Relaxed crystal structures

Ca5Zn4Ga (P4/mmm), relaxed in r2SCAN:
{"group": "P4/mmm", "cell": {"a": 3.655, "c": 18.261}, "sites": [["Ca", "1a", 0, 0, 0], ["Ca", "2g", 0, 0, 0.2004], ["Ca", "2g", 0, 0, 0.4011], ["Zn", "2h", 0.5, 0.5, 0.0991], ["Zn", "2h", 0.5, 0.5, 0.3009], ["Ga", "1d", 0.5, 0.5, 0.5]]}

Cu5Zn4Ga (P4/mmm), relaxed in r2SCAN:
{"group": "P4/mmm", "cell": {"a": 2.964, "c": 14.318}, "sites": [["Cu", "1a", 0, 0, 0], ["Cu", "2g", 0, 0, 0.1987], ["Cu", "2g", 0, 0, 0.3972], ["Zn", "2h", 0.5, 0.5, 0.0992], ["Zn", "2h", 0.5, 0.5, 0.296], ["Ga", "1d", 0.5, 0.5, 0.5]]}

Cu5Zn2Ga (I4/mmm), relaxed in r2SCAN:
{"group": "I4/mmm", "cell": {"a": 5.908, "c": 5.644}, "sites": [["Ga", "2a", 0, 0, 0], ["Cu", "2b", 0, 0, 0.5], ["Zn", "4c", 0, 0.5, 0], ["Cu", "8f", 0.25, 0.25, 0.25]]}

Li3ZnGa2 (I41/amd), relaxed in r2SCAN:
{"group": "I4_1/amd", "origin": 1, "cell": {"a": 4.313, "c": 18.461}, "sites": [["Zn", "4a", 0, 0, 0], ["Ga", "8e", 0, 0, 0.3329], ["Li", "4b", 0, 0, 0.5], ["Li", "8e", 0, 0, 0.1672]]}

Cu2ZnGa (Fm-3m), relaxed in PBEsol:
{"group": "Fm-3m", "cell": {"a": 5.866}, "sites": [["Ga", "4a", 0, 0, 0], ["Zn", "4b", 0.5, 0.5, 0.5], ["Cu", "8c", 0.25, 0.25, 0.25]]}

Mg2ZnGa (Fm-3m), relaxed in PBEsol:
{"group": "Fm-3m", "cell": {"a": 6.591}, "sites": [["Ga", "4a", 0, 0, 0], ["Zn", "4b", 0.5, 0.5, 0.5], ["Mg", "8c", 0.25, 0.25, 0.25]]}

Cu5Zn4Ga (R-3m), relaxed in r2SCAN:
{"group": "R-3m", "cell": {"a": 4.129, "c": 25.495}, "sites": [["Ga", "3a", 0, 0, 0], ["Zn", "6c", 0, 0, 0.1998], ["Zn", "6c", 0, 0, 0.4015], ["Cu", "6c", 0, 0, 0.1001], ["Cu", "6c", 0, 0, 0.3003], ["Cu", "3b", 0, 0, 0.5]]}

Cu5Zn4Ga (C2/m), relaxed in r2SCAN:
{"group": "C2/m", "cell": {"a": 12.576, "b": 4.103, "c": 5.082, "beta": 106.84}, "sites": [["Ga", "2a", 0, 0, 0], ["Zn", "4i", 0.2012, 0, 0.7994], ["Zn", "4i", 0.3984, 0, 0.5914], ["Cu", "2c", 0, 0, 0.5], ["Cu", "4i", 0.1988, 0, 0.2982], ["Cu", "4i", 0.4007, 0, 0.097]]}

Cu5Zn4Ga (P4/nmm), relaxed in r2SCAN:
{"group": "P4/nmm", "origin": 2, "cell": {"a": 4.122, "c": 14.769}, "sites": [["Cu", "2a", 0.75, 0.25, 0], ["Cu", "4f", 0.75, 0.25, 0.1991], ["Cu", "4f", 0.75, 0.25, 0.4002], ["Zn", "2c", 0.25, 0.25, 0.0981], ["Zn", "2c", 0.25, 0.25, 0.501], ["Zn", "2c", 0.25, 0.25, 0.7006], ["Zn", "2c", 0.25, 0.25, 0.9006], ["Ga", "2c", 0.25, 0.25, 0.2996]]}
